Relaxed structures: HfNAt

In a sheet of HfNAt, one N atom in 8 was replaced by C, O or P. All runs used one cell of 24 atoms, in which the atoms and the in-plane lattice relaxed.

A sheet of HfNAt, relaxed in r2SCAN:
24
Lattice="4.1132 7.5319 0 -8.2264 0 0 0 0 19.479" pbc="T T F"
At -4.113 1.883 6.539
At 0 1.883 6.539
At -4.113 5.649 6.539
At 0 5.649 6.539
Hf -4.113 0 8.924
Hf 0 0 8.924
Hf -4.113 3.766 8.924
Hf 0 3.766 8.924
N -6.17 0 9.501
N -2.057 0 9.501
N -2.057 3.766 9.501
N 2.057 3.766 9.501
N -4.113 1.883 9.978
N 0 1.883 9.978
N -4.113 5.649 9.978
N 0 5.649 9.978
Hf -6.17 1.883 10.555
Hf -2.057 1.883 10.555
Hf -2.057 5.649 10.555
Hf 2.057 5.649 10.555
At -6.17 0 12.94
At -2.057 0 12.94
At -2.057 3.766 12.94
At 2.057 3.766 12.94

A sheet of HfNAt, relaxed in PBEsol:
24
Lattice="4.0964 7.4735 0 -8.1928 0 0 0 0 19.479" pbc="T T F"
At -4.096 1.868 6.564
At 0 1.868 6.564
At -4.096 5.605 6.564
At 0 5.605 6.564
Hf -4.096 0 8.93
Hf 0 0 8.93
Hf -4.096 3.737 8.93
Hf 0 3.737 8.93
N -6.145 0 9.497
N -2.048 0 9.497
N -2.048 3.737 9.497
N 2.048 3.737 9.497
N -4.096 1.868 9.982
N 0 1.868 9.982
N -4.096 5.605 9.982
N 0 5.605 9.982
Hf -6.145 1.868 10.549
Hf -2.048 1.868 10.549
Hf -2.048 5.605 10.549
Hf 2.048 5.605 10.549
At -6.145 0 12.915
At -2.048 0 12.915
At -2.048 3.737 12.915
At 2.048 3.737 12.915

A sheet of HfNAt, relaxed in r2SCAN+D3(BJ):
24
Lattice="4.1011 7.5101 0 -8.2022 0 0 0 0 19.479" pbc="T T F"
At -4.101 1.878 6.541
At 0 1.878 6.541
At -4.101 5.633 6.541
At 0 5.633 6.541
Hf -4.101 0 8.921
Hf 0 0 8.921
Hf -4.101 3.755 8.921
Hf 0 3.755 8.921
N -6.152 0 9.501
N -2.051 0 9.501
N -2.051 3.755 9.501
N 2.051 3.755 9.501
N -4.101 1.878 9.978
N 0 1.878 9.978
N -4.101 5.633 9.978
N 0 5.633 9.978
Hf -6.152 1.878 10.558
Hf -2.051 1.878 10.558
Hf -2.051 5.633 10.558
Hf 2.051 5.633 10.558
At -6.152 0 12.938
At -2.051 0 12.938
At -2.051 3.755 12.938
At 2.051 3.755 12.938

C substituting for N in a sheet of HfNAt, 1 in 8, relaxed in r2SCAN:
24
Lattice="4.1715 7.4045 0 -8.3431 0 0 0 0 19.479" pbc="T T F"
At -4.162 1.853 6.486
At -0.009 1.853 6.486
At -4.181 5.551 6.486
At 0.009 5.551 6.486
Hf -4.171 0 8.938
Hf 0 0 8.938
Hf -4.172 3.702 8.941
Hf 0 3.702 8.941
C -6.257 0 9.427
N -2.086 0 9.527
N -2.086 3.701 9.455
N 2.086 3.703 9.455
N -4.156 1.873 10.011
N -0.015 1.873 10.011
N -4.187 5.531 10.011
N 0.015 5.531 10.011
Hf -6.257 1.829 10.524
Hf -2.086 1.859 10.546
Hf 2.086 5.545 10.546
Hf -2.086 5.576 10.524
At -6.257 0 12.987
At -2.086 0 13.007
At -2.086 3.69 13.001
At 2.086 3.714 13.001

C substituting for N in a sheet of HfNAt, 1 in 8, relaxed in PBEsol:
24
Lattice="4.159 7.3353 0 -8.318 0 0 0 0 19.479" pbc="T T F"
At -4.153 1.831 6.516
At -0.006 1.831 6.516
At -4.165 5.504 6.516
At 0.006 5.504 6.516
Hf -4.154 0 8.947
Hf -0.005 0 8.947
Hf -4.159 3.668 8.949
Hf 0 3.668 8.949
C -6.238 0 9.408
N -2.079 3.667 9.44
N 2.079 3.668 9.44
N -2.079 0 9.518
N -4.144 1.854 10.026
N -0.015 1.854 10.026
N -4.174 5.481 10.026
N 0.015 5.481 10.026
Hf -6.238 1.812 10.513
Hf -2.079 1.844 10.54
Hf -2.08 5.523 10.513
Hf 2.079 5.491 10.54
At -6.238 0 12.952
At -2.079 0 12.979
At -2.079 3.66 12.972
At 2.079 3.676 12.972

C substituting for N in a sheet of HfNAt, 1 in 8, relaxed in r2SCAN+D3(BJ):
24
Lattice="4.1622 7.3805 0 -8.3244 0 0 0 0 19.479" pbc="T T F"
At -4.154 1.846 6.488
At -0.008 1.846 6.488
At -4.17 5.534 6.488
At 0.008 5.534 6.488
Hf -4.161 0 8.936
Hf -0.001 0 8.936
Hf -4.162 3.69 8.938
Hf 0 3.69 8.938
C -6.243 0 9.424
N -2.081 0 9.524
N -2.081 3.689 9.453
N 2.081 3.691 9.453
N -4.147 1.867 10.015
N -0.015 1.867 10.015
N -4.178 5.514 10.015
N 0.015 5.514 10.015
Hf -6.243 1.822 10.526
Hf -2.081 1.853 10.549
Hf 2.081 5.527 10.549
Hf -2.081 5.558 10.526
At -6.243 0 12.986
At -2.081 0 13.008
At -2.081 3.679 12.997
At 2.081 3.701 12.997

O substituting for N in a sheet of HfNAt, 1 in 8, spin-polarized, relaxed in r2SCAN:
24
Lattice="4.1375 7.5763 0 -8.2749 0 0 0 0 19.479" pbc="T T F"
At -4.142 1.899 6.573
At 0.004 1.899 6.573
At -4.133 5.677 6.573
At -0.004 5.677 6.573
Hf -4.09 0 8.946
Hf -0.047 0 8.946
Hf -4.137 3.788 8.966
Hf 0 3.788 8.966
N -2.069 0 9.418
O -6.206 0 9.473
N -2.069 3.777 9.521
N 2.069 3.799 9.521
N -4.156 1.855 9.988
N 0.018 1.855 9.988
N -4.119 5.721 9.988
N -0.018 5.721 9.988
Hf -2.069 1.894 10.513
Hf -6.206 1.954 10.549
Hf -2.069 5.622 10.549
Hf 2.069 5.682 10.513
At -6.206 0 12.893
At -2.069 0 12.895
At -2.069 3.787 12.917
At 2.069 3.789 12.917

O substituting for N in a sheet of HfNAt, 1 in 8, spin-polarized, relaxed in PBEsol:
24
Lattice="4.1263 7.5281 0 -8.2526 0 0 0 0 19.479" pbc="T T F"
At -4.13 1.888 6.604
At 0.004 1.888 6.604
At -4.123 5.64 6.604
At -0.004 5.64 6.604
Hf -4.082 0 8.956
Hf -0.044 0 8.956
Hf -4.126 3.764 8.981
Hf 0 3.764 8.981
N -2.063 0 9.413
O -6.189 0 9.47
N -2.063 3.753 9.516
N 2.063 3.775 9.516
N -4.144 1.844 9.995
N 0.018 1.844 9.995
N -4.108 5.684 9.995
N -0.018 5.684 9.995
Hf -6.189 1.938 10.538
Hf -2.063 1.88 10.498
Hf -2.063 5.59 10.538
Hf 2.063 5.648 10.498
At -6.189 0 12.871
At -2.063 0 12.86
At -2.063 3.759 12.88
At 2.063 3.769 12.88

O substituting for N in a sheet of HfNAt, 1 in 8, spin-polarized, relaxed in r2SCAN+D3(BJ):
24
Lattice="4.1265 7.5575 0 -8.2529 0 0 0 0 19.479" pbc="T T F"
At -4.131 1.894 6.573
At 0.004 1.894 6.573
At -4.122 5.663 6.573
At -0.004 5.663 6.573
Hf -4.081 0 8.943
Hf -0.045 0 8.943
Hf -4.126 3.779 8.964
Hf 0 3.779 8.964
N -2.063 0 9.417
O -6.19 0 9.474
N -2.063 3.769 9.523
N 2.063 3.788 9.523
N -4.145 1.851 9.989
N 0.019 1.851 9.989
N -4.107 5.707 9.989
N -0.019 5.707 9.989
Hf -2.063 1.889 10.514
Hf 2.063 5.668 10.514
Hf -6.19 1.948 10.552
Hf -2.063 5.609 10.552
At -6.19 0 12.894
At -2.063 0 12.892
At -2.063 3.775 12.914
At 2.063 3.782 12.914

P substituting for N in a sheet of HfNAt, 1 in 8, relaxed in r2SCAN:
24
Lattice="4.2796 7.5236 0 -8.5593 0 0 0 0 19.479" pbc="T T F"
At -4.124 1.907 6.568
At -0.156 1.907 6.568
At -4.436 5.616 6.568
At 0.156 5.616 6.568
P -6.419 0 8.775
Hf -4.031 0 8.947
Hf -0.248 0 8.947
Hf -4.28 3.762 8.972
Hf 0 3.762 8.972
N -6.419 3.749 9.485
N -2.14 3.775 9.485
N -2.14 0 9.712
N -4.239 1.903 10.043
N -0.041 1.903 10.043
N -4.32 5.621 10.043
N 0.041 5.621 10.043
Hf -6.419 1.916 10.477
Hf -2.14 5.607 10.477
Hf -2.14 1.955 10.641
Hf 2.14 5.569 10.641
At -6.419 0 12.807
At -2.14 0 13.025
At -6.419 3.718 12.97
At -2.14 3.805 12.97

P substituting for N in a sheet of HfNAt, 1 in 8, relaxed in PBEsol:
24
Lattice="4.2605 7.4493 0 -8.521 0 0 0 0 19.479" pbc="T T F"
At -4.08 1.886 6.603
At -0.181 1.886 6.603
At -4.441 5.564 6.603
At 0.181 5.564 6.603
P -6.391 0 8.698
Hf -4.015 0 8.97
Hf -0.245 0 8.97
Hf -4.26 3.725 8.983
Hf 0 3.725 8.983
N -6.391 3.715 9.47
N -2.13 3.735 9.47
N -2.13 0 9.729
N -4.225 1.878 10.056
N -0.036 1.878 10.056
N -4.296 5.571 10.056
N 0.036 5.571 10.056
Hf -6.391 1.879 10.453
Hf -2.13 5.57 10.453
Hf -2.13 1.938 10.64
Hf 2.13 5.511 10.64
At -6.391 0 12.779
At -6.391 3.667 12.933
At -2.13 3.783 12.933
At -2.13 0 13.006

P substituting for N in a sheet of HfNAt, 1 in 8, relaxed in r2SCAN+D3(BJ):
24
Lattice="4.2661 7.4998 0 -8.5322 0 0 0 0 19.479" pbc="T T F"
At -4.109 1.899 6.569
At -0.158 1.899 6.569
At -4.424 5.601 6.569
At 0.158 5.601 6.569
P -6.399 0 8.768
Hf -4.016 0 8.947
Hf -0.25 0 8.947
Hf -4.266 3.75 8.97
Hf 0 3.75 8.97
N -6.399 3.739 9.482
N -2.133 3.761 9.482
N -2.133 0 9.717
N -4.225 1.896 10.046
N -0.041 1.896 10.046
N -4.307 5.604 10.046
N 0.041 5.604 10.046
Hf -6.399 1.908 10.476
Hf -2.133 5.592 10.476
Hf -2.133 1.948 10.645
Hf 2.133 5.552 10.645
At -6.399 0 12.806
At -2.133 0 13.027
At -6.399 3.704 12.965
At -2.133 3.795 12.965
